Relaxed structures: Fm-3m AgCl(100) on I41/a SrMoO4(001)

2 cells of AgCl(100) on 1 of SrMoO4(001), with [010] along [100]; the film is strained by −2.0% and −2.0% in the plane and +2.2% along its normal. The learned potential PET-MAD placed the film on the substrate, for up to three pairs of terminations. DFT then relaxed up to 6 Å on each side of the interface, with the rest of the substrate held and the rest of the film rigid, and the same atoms of each slab alone.

The interface (16 Ag, 16 Cl, 7 Mo, 28 O and 7 Sr atoms), relaxed in r2SCAN+rVV10:
74
Lattice="5.3917 0 0 0 5.3917 0 0 0 56" pbc="T T F"
O 4.553 1.185 7.191
O 0.833 4.214 7.189
Mo 5.388 0.002 8.178
Sr 2.691 2.696 8.159
O 1.288 0.849 9.099
O 4.1 4.542 9.098
O 4.12 1.903 10.117
O 1.27 3.488 10.118
Sr 2.694 0 11.084
Mo 5.391 2.695 11.076
O 0.76 1.437 12.064
O 4.63 3.954 12.064
O 3.457 1.424 13.086
O 1.934 3.968 13.086
Sr 0 0 14.066
Mo 2.696 2.696 14.066
O 1.424 1.934 15.046
O 3.968 3.457 15.046
O 3.968 0.761 16.059
O 1.424 4.63 16.059
Mo 2.696 0 17.039
Sr 0 2.696 17.039
O 1.934 1.272 18.019
O 3.457 4.12 18.019
O 4.63 1.272 19.032
O 0.761 4.12 19.032
Mo 0 0 20.012
Sr 2.696 2.696 20.012
O 1.272 0.761 20.992
O 4.12 4.63 20.992
O 4.146 1.934 22.017
O 1.245 3.46 22.016
Sr 2.695 0.002 22.969
Mo 0 2.698 23.018
O 0.809 1.436 23.982
O 4.581 3.96 23.98
O 3.559 1.415 24.911
O 1.825 3.98 24.906
Mo 2.692 2.699 25.805
Sr 0 0.004 25.982
O 1.53 1.856 26.824
O 3.859 3.543 26.818
Cl 1.202 4.365 28.775
Cl 4.112 1.171 28.938
Ag 1.407 1.749 29.23
Ag 3.807 3.856 29.198
Ag 1.805 3.698 31.522
Ag 4.494 0.959 31.694
Cl 1.789 0.998 31.81
Cl 4.501 3.663 31.8
Ag 1.785 0.998 34.556
Cl 4.48 0.998 34.556
Cl 1.785 3.694 34.556
Ag 4.48 3.694 34.556
Cl 1.785 0.998 37.367
Ag 4.48 0.998 37.367
Ag 1.785 3.694 37.367
Cl 4.48 3.694 37.367
Ag 1.785 0.998 40.177
Cl 4.48 0.998 40.177
Cl 1.785 3.694 40.177
Ag 4.48 3.694 40.177
Cl 1.785 0.998 42.988
Ag 4.48 0.998 42.988
Ag 1.785 3.694 42.988
Cl 4.48 3.694 42.988
Cl 4.521 1.029 45.748
Cl 1.825 3.725 45.748
Ag 1.821 1.025 45.907
Ag 4.517 3.721 45.907
Ag 4.509 1.025 48.473
Ag 1.813 3.72 48.473
Cl 1.816 1.029 48.737
Cl 4.512 3.725 48.737

The strained slab of Fm-3m AgCl(100) alone (16 Ag and 16 Cl atoms), relaxed in r2SCAN+rVV10:
32
Lattice="5.3917 0 0 0 5.3917 0 0 0 33.6" pbc="T T F"
Cl 1.205 4.284 6.847
Cl 3.907 1.585 6.858
Ag 1.168 1.634 7.258
Ag 3.855 4.329 7.275
Ag 4.478 0.997 9.594
Ag 1.79 3.693 9.57
Cl 1.776 1.005 9.85
Cl 4.479 3.698 9.854
Ag 1.768 1.018 12.597
Cl 4.464 1.018 12.597
Cl 1.768 3.714 12.597
Ag 4.464 3.714 12.597
Cl 1.768 1.018 15.407
Ag 4.464 1.018 15.407
Ag 1.768 3.714 15.407
Cl 4.464 3.714 15.407
Ag 1.768 1.018 18.218
Cl 4.464 1.018 18.218
Cl 1.768 3.714 18.218
Ag 4.464 3.714 18.218
Cl 1.768 1.018 21.028
Ag 4.464 1.018 21.028
Ag 1.768 3.714 21.028
Cl 4.464 3.714 21.028
Cl 4.505 1.048 23.788
Cl 1.809 3.744 23.788
Ag 1.805 1.045 23.948
Ag 4.501 3.741 23.948
Ag 4.493 1.044 26.513
Ag 1.797 3.74 26.513
Cl 1.8 1.049 26.777
Cl 4.495 3.745 26.777
